Relaxed point defects in Co2Pd (I4/mmm)

Each is one defect in a periodic cell, named by the atoms that it adds and removes. Nearby atoms may have rearranged, and its site needn't be the most stable one. Unless it was free, the lattice is the bulk crystal's, which may come from another functional.

One Co vacancy (Co33Pd17, net moment 68.4 μB), relaxed in r2SCAN:
50
Lattice="-3.9256 6.5427 -5.4011 -6.5427 -3.9256 -5.4011 -6.5427 -3.9256 5.4011" pbc="T T T"
Co -11.746 1.322 -8.805
Co -9.173 1.339 -8.805
Co -10.433 -0.113 -7.351
Co -7.738 2.652 -7.351
Co -7.844 -0.062 -7.332
Co -13.148 -0.007 -7.332
Pd -11.773 1.319 -5.533
Pd -9.17 1.313 -5.533
Pd -14.404 -1.307 -5.358
Pd -11.778 -1.307 -5.433
Pd -9.152 -1.32 -5.37
Pd -6.545 -1.318 -5.358
Pd -6.545 1.308 -5.433
Pd -6.532 3.934 -5.37
Pd -6.543 -3.926 -5.342
Co -13.05 -2.637 -3.482
Co -10.504 -2.598 -3.482
Co -13.017 0.036 -3.537
Co -10.474 0.041 -3.544
Co -5.215 0.035 -3.482
Co -7.887 0.069 -3.537
Co -7.892 2.612 -3.544
Co -5.254 2.582 -3.482
Co -7.838 -2.648 -3.404
Co -5.265 -2.631 -3.404
Co -11.787 -3.969 -1.902
Co -9.273 -3.961 -1.95
Co -11.767 -1.265 -1.902
Co -3.863 -1.302 -1.931
Co -9.167 -1.246 -1.931
Co -6.578 -1.196 -1.95
Co -11.763 1.317 -1.893
Co -9.168 1.322 -1.893
Co -6.586 1.319 -1.902
Co -3.882 1.298 -1.902
Pd -7.841 -2.621 -0.132
Pd -5.238 -2.627 -0.132
Pd -10.479 -5.242 0.031
Pd -10.466 -2.616 -0.032
Pd -10.466 0.01 0.043
Pd -7.859 0.011 0.031
Pd -5.233 -0.002 -0.032
Pd -2.607 -0.002 0.043
Co -6.543 -3.926 1.834
Co -9.119 -3.92 1.857
Co -9.124 -1.377 1.864
Co -6.537 -1.349 1.857
Co -3.994 -1.344 1.864
Co -7.843 -2.631 3.508
Co -5.248 -2.625 3.508

One Pd vacancy (Co34Pd16, net moment 70.2 μB), relaxed in r2SCAN:
50
Lattice="-3.9256 6.5427 -5.4011 -6.5427 -3.9256 -5.4011 -6.5427 -3.9256 5.4011" pbc="T T T"
Co -11.773 1.304 -8.855
Co -9.155 1.312 -8.855
Co -13.115 -0.003 -7.283
Co -10.476 -0.016 -7.279
Co -7.848 -0.029 -7.283
Co -7.835 2.609 -7.279
Pd -6.569 -1.538 -5.401
Pd -14.623 -1.283 -5.401
Pd -11.869 -1.316 -5.401
Pd -9.193 -1.345 -5.401
Pd -6.536 1.216 -5.401
Pd -11.792 1.307 -5.401
Pd -9.159 1.293 -5.401
Pd -6.506 3.892 -5.401
Co -13.097 -2.614 -3.496
Co -10.457 -2.62 -3.496
Co -7.856 -2.621 -3.454
Co -5.238 -2.613 -3.454
Co -13.115 -0.003 -3.519
Co -10.476 -0.016 -3.524
Co -7.848 -0.029 -3.519
Co -5.237 -0.011 -3.496
Co -7.835 2.609 -3.524
Co -5.232 2.629 -3.496
Co -11.779 -3.937 -1.906
Co -9.176 -3.918 -1.878
Co -6.543 -3.926 -1.897
Co -11.774 -1.297 -1.906
Co -9.163 -1.279 -1.882
Co -6.535 -1.292 -1.878
Co -3.896 -1.305 -1.882
Co -11.773 1.304 -1.947
Co -9.155 1.312 -1.947
Co -6.554 1.311 -1.906
Co -3.914 1.306 -1.906
Pd -10.505 -5.201 0
Pd -7.852 -2.602 0
Pd -5.219 -2.616 0
Pd -10.475 -2.525 0
Pd -7.818 0.037 0
Pd -5.142 0.007 0
Pd -2.388 -0.026 0
Pd -10.442 0.23 0
Co -9.176 -3.918 1.878
Co -6.543 -3.926 1.897
Co -9.163 -1.279 1.882
Co -6.535 -1.292 1.878
Co -3.896 -1.305 1.882
Co -7.856 -2.621 3.454
Co -5.238 -2.613 3.454
